Relaxed structures from a DFT study of these cases:
- an O vacancy with added NH near the interface of amorphous Al2O3 on amorphous InGaZn4O7
- an O vacancy near the interface of amorphous Al2O3 on amorphous InGaZn4O7

They can include metastable forms and reference structures, such as a clean host or a free molecule. Learned potentials proposed many of the starting structures, and made any amorphous part.

A periodic cell (Al52Ga11HIn11NO154Zn44), relaxed in r2SCAN:
274
Lattice="11 0 0 0 11 0 0 0 25.5228" pbc="T T T"
O 2.175 0.318 -0.001
Al 3.619 1.348 0.057
Zn 3.563 4.39 0.052
Zn 0.551 1.323 0.211
O 5.516 3.887 0.176
O 8.559 7.746 0.176
Al 10.681 4.572 0.357
Zn 2.243 6.966 0.388
Zn 10.514 7.898 0.444
Zn 5.085 8.63 0.388
Ga 6.643 0.496 0.52
O 7.003 9.726 0.586
In 7.559 5.808 0.671
O 3.205 8.838 0.798
Zn 8.616 2.299 1.434
O 2.987 5.594 1.446
O 6.007 7.191 1.436
O 3.95 1.868 1.714
O 10.42 1.549 1.839
O 6.871 1.361 2.127
O 7.756 3.978 2.071
O 10.848 4.464 2.147
O 0.87 7.596 2.092
In 7.745 8.444 2.125
In 5.696 3.189 2.28
Zn 4.457 6.512 2.389
Zn 1.349 5.693 2.589
O 8.693 6.593 2.57
Zn 2.358 8.892 2.639
Zn 10.72 10.886 2.803
O 9.538 9.355 2.955
O 1.669 10.671 3.042
Ga 3.044 0.944 3.06
Zn 0.329 2.768 3.172
O 4.862 4.869 3.327
Zn 10.478 7.672 3.529
In 8.94 4.811 3.646
O 3.791 7.9 3.627
O 6.948 9.579 3.652
O 2.155 2.424 3.811
O 4.4 10.973 3.823
Zn 6.306 0.616 3.855
O 5.483 2.506 4.386
Zn 5.263 8.947 4.441
O 1.946 5.455 4.451
Ga 8.643 10.01 4.603
O 10.195 3.356 4.711
In 3.422 3.834 4.674
O 10.278 0.158 4.793
Zn 5.732 5.744 4.835
O 0.918 8.362 4.846
O 9.953 6.293 5.043
Zn 2.601 7.291 5.08
Zn 1.009 10.307 5.229
O 7.559 5.01 5.278
O 7.667 0.435 5.355
O 6.346 7.379 5.564
Zn 4.301 0.519 5.7
In 0.375 4.814 5.755
O 8.914 8.631 5.796
Zn 9.432 1.574 5.908
Ga 8.119 6.855 5.915
O 4.643 4.657 6.098
O 2.446 0.235 6.171
In 6.451 3.233 6.179
O 5.074 9.757 6.204
O 1.842 3.574 6.649
In 10.744 7.931 6.6
O 3.26 7.727 6.834
Zn 6.652 10.798 6.915
O 5.402 1.456 7.037
Zn 1.532 1.645 7.011
O 8.203 2.467 7.137
Zn 5.351 8.152 7.24
O 0.581 6.154 7.434
O 0.766 9.504 7.432
Zn 2.821 9.599 7.402
O 10.716 1.49 7.578
O 8.748 6.883 7.731
Zn 4.686 5.113 7.98
O 6.253 4.032 8.206
Zn 2.351 6.79 8.223
O 6.767 9.618 8.437
Zn 9.709 2.869 8.53
Ga 1.983 3.827 8.511
O 5.601 6.756 8.523
Zn 4.24 1.173 8.566
Zn 0.046 10.844 8.615
Zn 6.997 2.341 8.786
O 2.57 2.11 8.874
Zn 7.301 5.613 8.859
Zn 10.247 5.718 8.946
O 3.855 10.29 8.91
O 3.117 5.12 9.117
In 8.357 8.497 9.145
O 8.799 4.466 9.338
O 0.406 3.998 9.409
O 9.523 10.134 9.679
O 5.688 1.38 9.927
O 2.363 7.72 9.854
O 8.572 2.033 10.052
Zn 5.718 10.242 10.078
O 1.173 10.961 10.223
O 10.425 7.144 10.252
O 7.52 7.076 10.416
Zn 5.512 7.306 10.367
In 2.851 9.608 10.675
Ga 8.582 0.374 10.823
In 2.134 1.695 10.96
Ga 8.422 3.66 11.103
Ga 1.072 7.259 11.05
Zn 3.442 5.104 11.194
O 4.777 8.864 11.242
O 6.595 3.896 11.284
Ga 5.399 2.47 11.371
Zn 0.402 4.394 11.364
Zn 10.798 9.962 11.37
O 7.188 10.384 11.366
O 3.698 3.186 11.487
Zn 8.955 6.947 11.739
O 3.456 0.312 11.819
O 9.599 4.925 11.83
O 4.895 6.173 11.892
O 1.691 5.765 12.043
O 1.201 8.808 12.034
O 9.825 0.409 12.164
O 0.734 2.666 12.162
O 9.4 8.65 12.639
Zn 6.351 5.272 12.715
O 8.452 2.573 12.842
Zn 4.741 7.866 12.972
Zn 7.747 9.585 13.026
O 5.591 1.642 13.128
Ga 10.192 1.971 13.116
Al 4.09 0.53 13.418
O 8.002 6.245 13.591
Zn 0.014 8.606 13.678
Zn 9.707 5.324 13.763
O 3.019 7.531 13.87
Al 2.01 6.071 14.007
Ga 7.126 2.349 14.115
Zn 1.577 2.7 14.137
Zn 4.341 3.248 14.072
O 6.349 8.339 14.102
O 2.76 4.434 14.211
O 0.221 6.688 14.207
O 3.182 1.659 14.313
O 4.227 9.983 14.332
O 0.197 1.262 14.428
O 10.513 3.745 14.384
N 6.387 4.115 14.379
H 7.301 4.586 14.403
O 7.211 10.668 14.603
O 1.243 9.628 14.83
Al 2.861 8.914 14.942
Al 7.576 7.316 14.967
Al 5.79 9.773 15.253
Al 0.373 0.002 15.555
O 7.843 1.878 15.789
O 9.058 7.825 15.835
Al 8.139 0.171 15.995
O 4.34 5.707 16.029
O 1.802 5.996 15.956
Al 0.176 6.72 16.037
O 9.723 10.412 15.962
O 4.587 3.251 16.13
Al 10.754 3.782 16.103
Al 2.951 4.455 16.134
Al 5.886 4.788 16.117
O 1.491 3.263 16.247
O 6.826 6.389 16.245
O 5.325 0.164 16.551
O 10.103 5.426 16.589
O 3.187 8.412 16.591
O 6.368 8.907 16.7
Al 9.739 8.958 16.977
O 0.909 0.535 17.063
Al 4.831 1.787 17.092
O 7.393 4.17 17.053
O 0.34 8.188 17.07
O 9.86 2.884 17.258
Al 3.526 6.493 17.432
Al 1.615 2.004 17.521
Al 7.967 2.535 17.531
Al 8.569 5.373 17.572
O 7.736 -0.001 17.739
Al 6.434 7.462 17.802
Al 1.928 8.653 17.833
O 3.284 1.54 17.935
O 3.059 4.728 17.93
Al 6.074 10.246 17.98
O 6.154 2.326 18.199
O 5.042 6.543 18.447
O 7.797 6.613 18.588
O 2.43 7.201 18.638
O 9.486 9.424 18.678
O 2.218 10.037 18.844
O 1.099 2.936 18.928
O 8.785 1.901 19.099
Al 10.204 3.074 19.111
O 9.195 4.586 19.123
O 5.977 8.818 19.082
Al 8.938 0.136 19.247
O 5.082 0.129 19.33
Al 3.324 0.351 19.252
Al 2.506 4.178 19.486
Al 5.744 3.09 19.718
O 3.943 3.102 20.105
O 6.461 4.682 20.067
O 1.138 5.292 20.078
Al 5.2 5.923 20.095
Al 10.006 8.499 20.077
Al 8.19 5.623 20.173
O 0.733 8.407 20.157
O 10.675 0.25 20.271
Al 2.026 6.959 20.346
Al 1.183 10.142 20.429
O 9.351 6.986 20.49
O 3.574 5.577 20.646
Al 5.04 8.639 20.578
O 7.755 10.801 20.567
O 2.447 0.423 20.798
Al 6.101 0.338 20.862
O 10.535 3.024 20.951
O 3.311 8.334 20.991
O 5.908 2.062 21.148
O 5.859 7.155 21.2
Al 0.568 4.361 21.433
Al 10.744 1.424 21.68
O 9.523 9.186 21.658
O 5.301 9.981 21.671
Al 4.26 2.626 21.849
O 8.365 5.547 22.044
O 2.186 3.757 22.054
O 1.832 6.637 22.153
Al 9.03 7.294 22.209
Al 8.403 10.48 22.239
O 0.953 10.065 22.37
O 9.234 1.125 22.534
Al 3.284 5.33 22.518
Al 2.352 0.315 22.591
O 3.965 1.143 22.777
O 4.715 4.078 22.819
Al 2.974 8.066 22.764
O 1.067 1.61 22.948
O 6.838 0.316 23.014
O 10.784 4.809 22.975
O 7.631 7.939 23.016
Al 5.974 7.215 23.095
O 4.21 6.822 23.172
O 10.437 7.491 23.296
O 7.55 3.372 23.407
Al 8.954 4.574 23.353
Al 10.617 9.309 23.387
Al 5.071 10.564 23.398
O 3.258 9.844 23.502
Al 7.9 1.654 23.565
Al 0.82 6.351 23.674
Al 1.645 3.256 23.784
O 8.966 9.945 23.909
Al 6.037 4.212 24.008
O 2.277 5.085 24.1
O 5.751 8.862 24.105
O 6.534 5.875 24.218
O 1.94 7.861 24.243
Al 7.699 8.887 24.566
O 3.026 2.733 24.765
Al 2.122 9.567 25.027
O 5.046 0.411 25.097
O 0.396 3.152 25.118
O 9.072 4.724 25.137
O 0.297 9.538 25.102
O 8.02 1.471 25.291
O 0.34 6.139 25.44

A periodic cell (Al52Ga11HIn11NO154Zn44, charge +2), relaxed in r2SCAN:
274
Lattice="11 0 0 0 11 0 0 0 25.5228" pbc="T T T"
Al 3.635 1.348 0.033
Zn 3.558 4.378 0.048
Zn 0.561 1.328 0.172
O 5.514 3.894 0.193
O 8.565 7.747 0.19
Al 10.684 4.568 0.358
Zn 2.264 6.96 0.391
Zn 10.522 7.889 0.423
Zn 5.099 8.641 0.404
Ga 6.657 0.497 0.522
O 7.012 9.726 0.603
In 7.565 5.817 0.677
O 3.22 8.837 0.806
Zn 8.624 2.316 1.411
O 2.999 5.582 1.448
O 6.023 7.198 1.463
O 3.965 1.863 1.699
O 10.425 1.547 1.816
O 6.889 1.362 2.131
O 7.751 3.984 2.07
O 0.887 7.587 2.09
In 7.754 8.452 2.132
O 10.841 4.458 2.157
In 5.7 3.18 2.274
Zn 4.474 6.484 2.381
Zn 1.355 5.68 2.567
O 8.709 6.606 2.591
Zn 2.372 8.873 2.624
Zn 10.707 10.875 2.739
Ga 3.058 0.938 3.028
O 9.55 9.344 2.976
O 1.674 10.665 3.024
Zn 0.322 2.751 3.159
O 4.858 4.842 3.346
Zn 10.477 7.634 3.482
In 8.936 4.801 3.633
O 3.82 7.89 3.617
O 6.978 9.603 3.684
Zn 6.334 0.597 3.839
O 2.152 2.404 3.786
O 4.407 10.957 3.815
O 5.498 2.451 4.392
O 1.947 5.471 4.441
Zn 5.277 8.937 4.418
Ga 8.687 9.999 4.62
O 10.181 3.341 4.717
In 3.389 3.829 4.666
O 10.305 0.16 4.767
Zn 5.72 5.744 4.84
O 0.958 8.383 4.803
O 9.936 6.311 5.041
Zn 2.627 7.294 5.055
Zn 1.092 10.343 5.078
O 7.547 4.995 5.266
O 7.718 0.446 5.382
O 6.344 7.377 5.573
Zn 4.334 0.547 5.675
In 0.366 4.82 5.719
Zn 9.43 1.56 5.891
Ga 8.123 6.837 5.909
O 8.906 8.644 5.863
O 2.475 0.227 6.137
O 4.649 4.615 6.094
In 6.448 3.231 6.151
O 5.115 9.771 6.182
O 1.86 3.532 6.538
In 10.789 7.989 6.527
O 3.326 7.757 6.806
Zn 1.48 1.61 6.93
Zn 6.682 10.787 6.918
O 5.429 1.442 7.049
O 8.192 2.467 7.152
Zn 5.379 8.181 7.247
O 0.587 6.202 7.356
Zn 2.803 9.609 7.388
O 10.676 1.447 7.522
O 0.803 9.486 7.474
O 8.643 6.791 7.735
Zn 4.676 5.083 7.964
Zn 2.367 6.777 8.141
O 6.268 4.036 8.204
Ga 1.999 3.794 8.389
O 6.725 9.517 8.403
Zn 9.669 2.855 8.508
O 5.568 6.732 8.497
Zn 4.224 1.184 8.552
Zn 0.024 10.832 8.591
O 2.524 2.079 8.822
Zn 6.986 2.343 8.794
Zn 10.16 5.761 8.775
Zn 7.272 5.598 8.903
O 3.851 10.294 8.898
O 3.074 5.103 9.044
O 0.306 3.974 9.066
In 8.371 8.431 9.169
O 8.786 4.482 9.437
O 9.471 10.145 9.627
O 2.325 7.733 9.755
O 5.675 1.398 9.918
Zn 5.674 10.217 10.038
O 8.552 2.05 10.085
O 10.281 7.229 10.077
O 1.106 10.96 10.235
Zn 5.443 7.246 10.349
O 7.45 7.046 10.444
In 2.791 9.593 10.64
Ga 8.508 0.352 10.749
In 2.12 1.692 10.927
Ga 0.958 7.253 10.853
Zn 0.188 4.25 10.959
Ga 8.392 3.705 11.181
Zn 3.283 5.127 11.211
O 4.732 8.85 11.168
Ga 5.358 2.516 11.346
O 6.561 3.936 11.297
Zn 10.733 9.919 11.336
O 7.154 10.31 11.304
O 3.64 3.207 11.398
O 1.399 5.634 11.672
Zn 8.917 6.9 11.746
O 3.442 0.304 11.756
O 9.61 5.003 11.918
O 4.777 6.185 11.896
O 1.156 8.739 11.933
O 0.574 2.637 11.974
O 9.666 0.286 12.188
O 9.403 8.584 12.633
Zn 6.172 5.23 12.774
O 8.488 2.65 12.876
Zn 4.832 7.984 12.911
Ga 10.164 1.864 12.994
Zn 7.818 9.663 13.026
O 5.598 1.664 13.076
Al 4.09 0.619 13.332
Zn 0.04 5.404 13.302
O 7.849 6.276 13.621
Zn 0.074 8.606 13.647
H 8.39 5.507 13.853
O 3.229 7.668 13.984
O 3.114 1.8 14.125
Ga 7.139 2.498 14.142
Zn 4.377 3.25 14.121
O 6.369 8.423 14.067
Zn 1.488 2.802 14.151
N 6.14 4.11 14.335
O 4.265 10.145 14.298
O 0.115 1.348 14.414
O 10.806 3.903 14.403
O 2.815 4.492 14.369
O 0.446 6.885 14.395
O 7.234 10.723 14.591
O 1.263 9.797 14.663
Al 2.918 6.203 14.83
Al 2.875 9.148 14.912
Al 7.501 7.427 15.051
Al 5.797 9.863 15.246
Al 0.347 0.053 15.51
O 7.845 1.936 15.794
O 8.967 7.861 15.92
O 9.719 10.441 15.933
Al 8.145 0.222 15.994
O 4.247 5.702 16.044
Al 10.812 3.863 16.139
Al 5.952 4.822 16.072
Al 0.288 6.772 16.139
O 4.593 3.221 16.233
O 6.651 6.461 16.209
Al 3.015 4.199 16.349
O 1.929 6.061 16.326
O 1.515 3.214 16.36
O 3.153 8.685 16.545
O 5.358 0.201 16.569
O 10.205 5.492 16.677
O 6.361 8.927 16.671
O 0.923 0.504 17.032
O 7.466 4.254 16.984
Al 9.734 9.006 16.986
O 0.362 8.286 17.076
Al 4.88 1.766 17.219
O 9.884 2.954 17.26
Al 8.011 2.608 17.522
Al 1.591 1.938 17.627
Al 8.665 5.398 17.622
Al 3.449 6.318 17.631
O 7.751 10.995 17.735
Al 6.388 7.461 17.795
Al 1.968 8.755 17.823
O 3.293 1.537 17.992
Al 6.095 10.241 17.979
O 3.136 4.594 18.094
O 6.222 2.4 18.228
O 5.038 6.471 18.462
O 7.78 6.615 18.56
O 2.459 7.293 18.671
O 9.51 9.458 18.692
O 2.223 10.088 18.907
O 1.097 2.887 19.025
O 8.816 1.912 19.074
O 5.913 8.804 19.056
Al 10.215 3.087 19.153
O 9.196 4.597 19.162
O 5.138 0.179 19.332
Al 8.958 0.152 19.251
Al 3.363 0.365 19.33
Al 2.536 4.117 19.697
Al 5.808 3.088 19.779
O 6.491 4.689 20.111
O 1.132 5.327 20.069
Al 5.216 5.907 20.134
Al 10.008 8.528 20.091
O 4.006 3.034 20.195
Al 8.177 5.648 20.194
O 0.731 8.432 20.2
O 10.696 0.283 20.298
Al 1.985 7.01 20.366
O 9.33 7.019 20.486
Al 1.193 10.169 20.478
Al 5.03 8.631 20.59
O 7.791 10.791 20.573
O 3.591 5.537 20.667
Al 6.151 0.323 20.888
O 2.48 0.433 20.86
O 10.493 3.068 20.994
O 3.312 8.328 21.013
O 6.01 2.052 21.199
O 5.87 7.159 21.206
Al 0.51 4.434 21.438
Al 10.751 1.461 21.7
O 9.547 9.197 21.683
O 5.307 9.978 21.666
Al 4.384 2.577 21.914
O 2.134 3.808 21.999
O 8.372 5.571 22.056
O 1.831 6.644 22.163
Al 9.042 7.315 22.221
Al 8.431 10.486 22.259
O 0.967 10.081 22.412
Al 3.282 5.327 22.525
Al 2.369 0.322 22.64
O 9.244 1.135 22.551
O 4.01 1.122 22.826
O 4.72 4.067 22.848
Al 2.985 8.062 22.784
O 6.854 0.299 23.016
O 1.085 1.631 22.957
O 10.768 4.848 23
O 7.638 7.955 23.022
Al 5.985 7.22 23.108
O 4.221 6.813 23.178
O 10.443 7.505 23.321
O 7.547 3.385 23.417
Al 8.944 4.592 23.369
Al 10.63 9.321 23.412
Al 5.088 10.543 23.41
O 3.277 9.829 23.518
Al 7.898 1.664 23.561
Al 0.821 6.357 23.687
Al 1.645 3.27 23.762
O 8.982 9.953 23.935
Al 6.045 4.223 24.033
O 2.279 5.075 24.092
O 5.761 8.858 24.12
O 6.547 5.884 24.234
O 1.947 7.856 24.259
Al 7.712 8.892 24.575
O 3.029 2.732 24.744
Al 2.134 9.563 25.036
O 5.062 0.394 25.111
O 0.403 3.161 25.11
O 0.311 9.54 25.131
O 9.07 4.723 25.155
O 8.017 1.48 25.286
O 2.189 0.321 25.502
O 0.354 6.132 25.456

A periodic cell (Al52Ga11HIn11NO154Zn44, charge +1, net moment 1 μB), relaxed in r2SCAN:
274
Lattice="11 0 0 0 11 0 0 0 25.5228" pbc="T T T"
O 2.187 0.318 0.003
Al 3.629 1.35 0.047
Zn 3.574 4.386 0.052
Zn 0.557 1.32 0.193
O 5.524 3.887 0.174
O 8.565 7.747 0.181
Al 10.687 4.571 0.359
Zn 2.262 6.956 0.373
Zn 10.522 7.895 0.431
Zn 5.096 8.635 0.392
Ga 6.651 0.496 0.52
O 7.008 9.725 0.592
In 7.565 5.812 0.667
O 3.215 8.835 0.795
Zn 8.62 2.308 1.416
O 2.997 5.592 1.445
O 6.017 7.194 1.441
O 3.959 1.876 1.704
O 10.423 1.554 1.826
O 6.88 1.363 2.126
O 7.761 3.983 2.062
O 0.878 7.597 2.087
In 7.749 8.446 2.131
O 10.85 4.464 2.151
In 5.707 3.19 2.273
Zn 4.466 6.511 2.384
Zn 1.356 5.692 2.575
O 8.706 6.598 2.578
Zn 2.366 8.884 2.622
Zn 10.693 10.889 2.77
Ga 3.053 0.95 3.037
O 9.542 9.35 2.971
O 1.667 10.675 3.028
Zn 0.33 2.765 3.167
O 4.871 4.868 3.323
Zn 10.481 7.659 3.503
In 8.941 4.807 3.637
O 3.799 7.901 3.621
O 6.961 9.584 3.665
O 2.157 2.414 3.81
O 4.398 10.974 3.814
Zn 6.315 0.618 3.85
O 5.488 2.503 4.382
O 1.95 5.456 4.442
Zn 5.267 8.951 4.426
Ga 8.658 10.009 4.619
O 10.193 3.356 4.71
In 3.43 3.833 4.655
O 10.292 0.162 4.787
Zn 5.745 5.739 4.827
O 0.943 8.385 4.828
O 9.954 6.316 5.042
Zn 2.616 7.283 5.068
Zn 1.069 10.341 5.083
O 7.568 5 5.278
O 7.681 0.445 5.356
O 6.362 7.376 5.551
Zn 4.29 0.516 5.686
In 0.375 4.82 5.735
Zn 9.428 1.581 5.903
Ga 8.134 6.849 5.907
O 8.916 8.65 5.853
O 4.644 4.654 6.09
O 2.428 0.213 6.169
In 6.448 3.231 6.179
O 5.062 9.75 6.197
O 1.824 3.561 6.63
In 10.783 7.956 6.561
O 3.26 7.706 6.831
Zn 6.644 10.797 6.892
O 5.392 1.452 7.023
Zn 1.513 1.637 6.984
O 8.2 2.468 7.157
Zn 5.337 8.127 7.205
O 0.573 6.157 7.418
Zn 2.825 9.587 7.381
O 10.705 1.476 7.581
O 0.81 9.402 7.566
O 8.71 6.83 7.735
Zn 4.666 5.113 7.968
O 6.232 4.026 8.216
Zn 2.318 6.821 8.234
O 6.781 9.635 8.42
Zn 4.227 1.17 8.541
Zn 9.693 2.854 8.55
Ga 1.958 3.826 8.481
O 5.581 6.756 8.515
Zn 0.037 10.826 8.574
Zn 6.989 2.338 8.791
Zn 7.285 5.609 8.835
O 2.569 2.122 8.864
Zn 10.214 5.707 8.884
O 3.864 10.28 8.899
O 3.083 5.122 9.096
In 8.361 8.495 9.084
O 0.376 3.996 9.382
O 8.772 4.456 9.385
O 9.534 10.121 9.699
O 5.678 1.354 9.912
O 2.394 7.689 9.909
Zn 5.709 10.221 10.039
O 8.564 2.018 10.093
O 10.426 7.136 10.2
O 1.205 10.994 10.182
Zn 5.507 7.319 10.35
O 7.508 7.093 10.386
In 2.859 9.606 10.653
Ga 8.546 0.338 10.815
In 2.142 1.723 10.947
Ga 1.048 7.257 11.048
Ga 8.386 3.665 11.129
Zn 3.369 5.11 11.134
O 6.551 3.839 11.316
Zn 0.342 4.382 11.329
O 4.771 8.864 11.251
Zn 10.886 10.105 11.319
O 7.164 10.334 11.348
Ga 5.36 2.398 11.374
O 3.685 3.19 11.491
Zn 8.991 6.937 11.611
O 3.43 0.306 11.819
O 4.829 6.178 11.848
O 9.546 4.977 11.858
O 1.633 5.748 12.04
O 1.086 8.813 12.026
O 0.653 2.635 12.103
O 9.727 0.3 12.235
Zn 6.018 5.073 12.736
O 8.448 2.595 12.866
Zn 4.731 7.864 12.971
O 9.16 8.317 12.952
Zn 7.679 9.552 13.013
O 5.593 1.574 13.117
Ga 10.164 1.917 13.107
Al 4.075 0.507 13.417
Zn 9.857 5.347 13.742
Zn 10.918 8.609 13.664
O 3.002 7.526 13.848
O 7.973 5.963 13.958
Al 1.996 6.072 14.012
Ga 7.104 2.373 14.122
Zn 1.528 2.712 14.133
Zn 4.306 3.207 14.114
O 6.327 8.283 14.128
O 2.73 4.428 14.219
O 0.228 6.699 14.227
O 3.156 1.665 14.284
O 4.213 9.97 14.341
O 0.208 1.22 14.387
O 10.561 3.72 14.389
N 6.167 4.054 14.367
H 7.608 5.18 14.418
O 7.196 10.631 14.61
O 1.212 9.595 14.803
Al 2.836 8.897 14.938
Al 7.58 7.385 15.08
Al 5.775 9.755 15.274
Al 0.371 10.979 15.54
O 7.824 1.872 15.774
O 9.094 7.785 15.934
Al 8.129 0.161 15.988
O 4.32 5.694 16.031
O 1.787 6.006 15.965
O 9.716 10.401 15.956
O 4.62 3.24 16.147
Al 10.759 3.776 16.118
Al 2.897 4.487 16.137
Al 5.889 4.821 16.141
Al 0.156 6.742 16.066
O 1.495 3.252 16.258
O 6.782 6.415 16.295
O 5.33 0.141 16.566
O 10.12 5.412 16.607
O 3.198 8.412 16.585
O 6.44 8.906 16.705
O 0.931 0.519 17.036
O 7.424 4.178 17.006
Al 9.764 8.979 17.017
Al 4.859 1.759 17.127
O 0.364 8.209 17.091
O 9.862 2.861 17.257
Al 3.544 6.492 17.449
Al 1.624 1.986 17.526
Al 7.981 2.534 17.528
Al 8.589 5.372 17.594
O 7.75 0.022 17.742
Al 6.441 7.464 17.841
Al 1.953 8.662 17.847
O 3.299 1.539 17.937
O 3.066 4.715 17.93
Al 6.104 10.251 18
O 6.174 2.351 18.199
O 5.051 6.526 18.462
O 7.806 6.605 18.61
O 2.447 7.2 18.642
O 9.489 9.436 18.703
O 1.106 2.922 18.929
O 2.245 10.048 18.852
O 8.786 1.91 19.113
Al 10.213 3.065 19.123
O 9.202 4.578 19.129
O 5.961 8.818 19.08
Al 8.952 0.148 19.267
O 5.112 0.153 19.335
Al 3.348 0.36 19.271
Al 2.516 4.168 19.499
Al 5.762 3.089 19.735
O 3.956 3.094 20.106
O 6.476 4.68 20.077
O 1.147 5.288 20.073
Al 5.21 5.914 20.115
Al 10.02 8.499 20.091
Al 8.205 5.619 20.189
O 0.748 8.414 20.151
O 10.688 0.259 20.273
Al 2.032 6.957 20.35
Al 1.197 10.149 20.434
O 9.373 6.982 20.501
O 3.579 5.569 20.649
Al 5.038 8.636 20.589
O 7.762 10.794 20.571
O 2.459 0.431 20.806
Al 6.118 0.343 20.893
O 10.546 3.027 20.958
O 3.311 8.331 20.994
O 5.92 2.068 21.165
O 5.866 7.157 21.204
Al 0.576 4.367 21.436
Al 10.754 1.428 21.689
O 9.538 9.187 21.667
O 5.295 9.981 21.672
Al 4.266 2.628 21.859
O 2.194 3.756 22.053
O 8.372 5.549 22.053
O 1.833 6.634 22.153
Al 9.039 7.294 22.219
Al 8.413 10.476 22.245
O 0.962 10.068 22.372
O 9.239 1.124 22.533
Al 3.291 5.331 22.523
Al 2.36 0.317 22.6
O 3.973 1.144 22.786
O 4.722 4.083 22.82
Al 2.975 8.067 22.767
O 6.84 0.316 22.999
O 1.074 1.611 22.957
O 10.792 4.811 22.978
O 7.637 7.944 23.017
Al 5.98 7.219 23.101
O 4.215 6.826 23.173
O 10.442 7.494 23.308
O 7.557 3.374 23.406
Al 8.963 4.571 23.357
Al 10.625 9.313 23.392
Al 5.073 10.559 23.402
O 3.263 9.843 23.505
Al 7.902 1.656 23.558
Al 0.823 6.35 23.676
Al 1.651 3.261 23.785
O 8.971 9.948 23.916
Al 6.046 4.215 24.007
O 2.284 5.087 24.101
O 5.758 8.865 24.108
O 6.539 5.879 24.221
O 1.94 7.863 24.243
Al 7.707 8.888 24.57
O 3.034 2.735 24.759
Al 2.129 9.568 25.029
O 5.055 0.407 25.098
O 0.403 3.155 25.119
O 9.078 4.723 25.14
O 0.305 9.545 25.106
O 8.021 1.469 25.283
O 0.349 6.136 25.444
